Relaxed point defects in MgAlInTe4 (I-4)

Each is one defect in a periodic cell, named by the atoms that it adds and removes. Nearby atoms may have rearranged, and its site needn't be the most stable one. Unless it was free, the lattice is the bulk crystal's, which may come from another functional.

Al in place of one Te atom (Al9In8Mg8Te31, charge -1), loosely relaxed in r2SCAN+rVV10:
56
Lattice="-12.3949 0 0 0 -12.3949 0 -6.1974 -6.1974 12.2139" pbc="T T T"
Al -3.141 -3.15 0.018
Al -3.02 -9.297 0.065
Mg -12.402 -6.3 0.072
Al -9.14 -9.435 0.161
Al -10.635 -11.147 1.316
Te -8.084 -1.354 1.512
Te -4.435 -10.918 1.602
Te -7.907 -7.613 1.638
Te -10.626 -4.685 1.572
Te -4.51 -4.707 1.627
Te -1.875 -1.525 1.624
Te -1.688 -7.786 1.717
In -12.124 -9.602 2.946
In -12.416 -3.089 3.042
In -6.306 -3.025 3.01
In -6.149 -9.246 3.071
Te -10.849 -13.664 4.512
Te -4.644 -13.716 4.492
Te -7.829 -11.004 4.514
Te -10.822 -7.518 4.514
Te -14.001 -4.847 4.537
Te -7.846 -4.828 4.517
Te -14.061 -11.018 4.584
Te -4.567 -7.513 4.598
Mg -3.108 -15.466 6.089
Mg -9.324 -15.441 6.082
Al -12.486 -12.359 6.131
Al -6.24 -12.404 6.102
Mg -9.345 -9.229 6.092
Al -12.373 -6.206 6.105
Al -6.213 -6.155 6.121
Mg -15.489 -9.294 6.191
Te -13.729 -14.038 7.735
Te -7.53 -14.036 7.715
Te -11.066 -10.771 7.694
Te -4.906 -10.823 7.715
Te -13.699 -7.796 7.732
Te -7.533 -7.809 7.693
Te -11.05 -4.55 7.678
Te -4.865 -4.542 7.702
In -9.295 -12.387 9.148
In -15.55 -12.469 9.2
In -15.467 -6.155 9.173
In -9.292 -6.167 9.152
Te -17.106 -8.08 10.421
Te -13.764 -16.785 10.524
Te -13.893 -10.665 10.616
Te -10.901 -7.975 10.619
Te -7.645 -16.912 10.704
Te -10.841 -14.18 10.654
Te -7.685 -10.68 10.688
Te -17.038 -14.253 10.762
Al -15.532 -9.278 12.137
Mg -12.384 -18.558 12.158
Mg -12.378 -12.418 12.198
Mg -6.201 -6.492 12.205
